Relaxed structures: GaAs/In0.25Ga0.75As0.0625P0.9375 on GaAs(001)

Each layer is strained to the substrate's lattice, and an alloy is one quasirandom cell.

A superlattice of the two layers (As26Ga42In6P22), relaxed in r2SCAN:
96
Lattice="7.9917 0 0 0 7.9917 0 0 0 33.3777" pbc="T T T"
Ga 0.007 0.002 0.678
Ga 3.994 0.003 0.715
Ga 0.019 3.992 0.679
Ga 3.984 3.992 0.738
As 1.991 0.003 2.113
As 6.006 0.001 2.103
As 1.986 3.992 2.133
As 6.011 3.994 2.105
Ga 1.993 1.995 3.531
Ga 6.003 1.999 3.519
Ga 1.993 5.996 3.527
Ga 6.003 5.993 3.516
As 4.001 1.997 4.93
As 7.99 1.996 4.941
As 4 5.995 4.928
As 7.991 5.996 4.938
Ga 3.999 0 6.346
Ga 7.991 -0.001 6.349
Ga 0 3.996 6.346
Ga 3.998 3.996 6.343
As 1.997 0 7.756
As 5.997 0 7.757
As 1.997 3.996 7.755
As 5.997 3.996 7.756
Ga 1.993 1.998 9.167
Ga 5.998 1.998 9.165
Ga 1.994 5.994 9.167
Ga 5.998 5.994 9.166
As 3.997 1.997 10.563
As 7.99 1.998 10.592
As 3.997 5.995 10.564
As 7.99 5.994 10.591
Ga 3.996 0 11.971
Ga 7.99 -0.001 12.011
Ga 4 3.996 11.965
Ga 7.987 3.997 12.011
As 2.021 0 13.399
As 5.968 0 13.406
As 2.025 3.997 13.386
As 5.966 3.997 13.409
Ga 2.04 2.006 14.8
Ga 5.946 1.995 14.823
Ga 2.04 5.987 14.804
Ga 5.948 5.997 14.825
As 0.008 2.008 16.118
As 0.008 5.984 16.125
As 3.981 1.998 16.302
As 3.983 5.994 16.308
In 0.049 0.004 17.728
Ga 3.946 0.004 17.742
Ga 3.987 3.992 17.742
In 0.003 3.992 17.762
P 2.09 0.004 19.214
As 5.905 0.011 19.189
P 2.11 3.993 19.174
P 5.879 3.986 19.155
Ga 2.052 2.02 20.515
Ga 5.942 2.061 20.539
Ga 5.944 5.933 20.498
Ga 2.053 5.974 20.502
P 7.979 5.894 21.732
P 0.003 2.101 21.773
P 3.992 2.005 21.907
P 4.014 5.987 21.866
Ga 4.003 4.015 23.192
Ga 7.977 4.017 23.175
Ga 4.012 7.972 23.19
In 7.964 7.975 23.178
P 5.973 3.998 24.543
P 2.006 4.091 24.459
P 2.102 7.894 24.544
P 5.879 0.002 24.629
In 2.049 2.025 25.903
Ga 5.932 2.017 25.916
Ga 2.05 5.965 25.893
Ga 5.942 5.977 25.908
P 0.007 5.982 27.11
P 7.891 2.009 27.201
P 3.991 5.964 27.322
P 4.083 2.022 27.41
In 0.028 7.966 28.65
Ga 4.015 4.012 28.729
In 7.975 4.021 28.693
Ga 3.983 7.972 28.668
P 2.089 3.999 30.11
P 2.098 7.988 30.101
As 5.911 7.969 30.146
P 5.906 4.017 30.152
Ga 2.041 1.999 31.418
Ga 2.041 5.993 31.426
Ga 5.966 2.042 31.468
Ga 5.966 5.949 31.509
P 0.018 2.002 32.724
P 0.024 5.988 32.74
P 3.99 2.007 32.797
P 3.982 5.984 32.815
